Relaxed surfaces of BeSrI4 (I41/a)

Miller indices refer to the conventional cell with roughly a = 7.2 Å, c = 16.1 Å. A slab's termination, or an adsorbate's site, needn't be the most stable one. Unless it was free, the lattice is the bulk crystal's, which may come from another functional.

A (103) slab (6 Be, 24 I and 6 Sr atoms), relaxed in r2SCAN with the first 14 atoms held:
36
Lattice="7.1995 0 0 -3.5998 13.682 0 0 0 28.2795" pbc="T T F"
I 3.58 5.242 11.738
I 0.019 7.391 12.121
I 0.731 11.224 12.407
Be 1.8 9.027 12.482
I 0.019 3.554 13.051
Sr 5.4 0.765 13.587
I -2.869 12.219 13.686
I 2.869 8.413 14.593
Sr 5.4 6.185 14.692
I 3.58 3.396 15.228
Be -1.8 11.606 15.797
I -0.731 9.408 15.873
I -0.019 13.241 16.159
I 0.019 1.708 16.541
I -0.275 13.21 7.916
I 4.56 3.235 7.951
I -0.813 9.075 8.186
Be 4.399 1.215 9.179
I 0.942 4.272 9.174
Sr 5.539 6.234 9.365
I 6.465 0.403 10.248
Sr -1.8 11.497 10.23
I 3.276 8.992 10.586
I 2.922 1.471 11.323
Be 1.745 3.712 11.301
Be 1.855 3.238 16.978
I 0.678 5.479 16.956
I 3.923 11.641 17.693
I 4.334 6.548 18.031
Sr 1.8 9.135 18.049
Sr 5.261 0.716 18.915
I 2.658 2.678 19.105
Be -0.8 5.735 19.1
I 0.813 11.557 20.094
I -0.961 3.715 20.328
I 0.275 7.423 20.364

A (101) slab (4 Be, 16 I and 4 Sr atoms), relaxed in r2SCAN with the first 12 atoms held:
24
Lattice="7.1995 0 0 -3.5998 9.1395 0 0 0 27.93" pbc="T T F"
Sr 1.8 0.513 11.483
I -0.019 3.609 11.647
I 4.331 6.26 12.009
I 0.731 7.75 12.648
Be 5.4 4.373 13.138
I 3.619 2.767 13.612
I -0.019 0.701 14.318
Be 1.8 8.234 14.792
I -0.731 4.858 15.282
I 2.869 6.348 15.921
I 0.019 8.999 16.283
Sr 1.8 2.956 16.447
I -0.108 4.011 7.756
I -0.692 7.919 8.908
I 6.552 0.441 9.364
Be 5.955 2.777 9.398
I 3.569 3.035 9.465
Sr 1.679 6.022 9.844
Sr -1.679 6.585 18.086
I 0.03 0.434 18.465
Be 4.844 0.691 18.532
I 4.247 3.027 18.566
I 0.692 4.689 19.022
I 0.108 8.597 20.174

A (001) slab (4 Be, 16 I and 4 Sr atoms), relaxed in r2SCAN:
24
Lattice="7.1995 0 0 0 7.1995 0 0 0 30.5804" pbc="T T F"
I 1.199 0.102 7.568
I 6 3.497 7.568
Be 0 1.8 8.806
Sr 3.6 5.4 9.189
I 5.463 0.69 10.221
I 1.736 2.909 10.221
I 5.438 4.301 11.908
I 1.762 6.498 11.908
Sr 3.6 1.8 13.146
Be 0 5.4 13.209
I 1.084 3.619 14.474
I 6.116 7.18 14.474
I 4.684 3.619 16.106
I 2.516 7.18 16.106
Sr 0 1.8 17.435
Be 3.6 5.4 17.371
I 1.838 4.301 18.672
I 5.362 6.498 18.672
I 1.863 0.69 20.36
I 5.336 2.909 20.36
Sr 0 5.4 21.392
Be 3.6 1.8 21.774
I 4.799 0.102 23.012
I 2.4 3.497 23.012
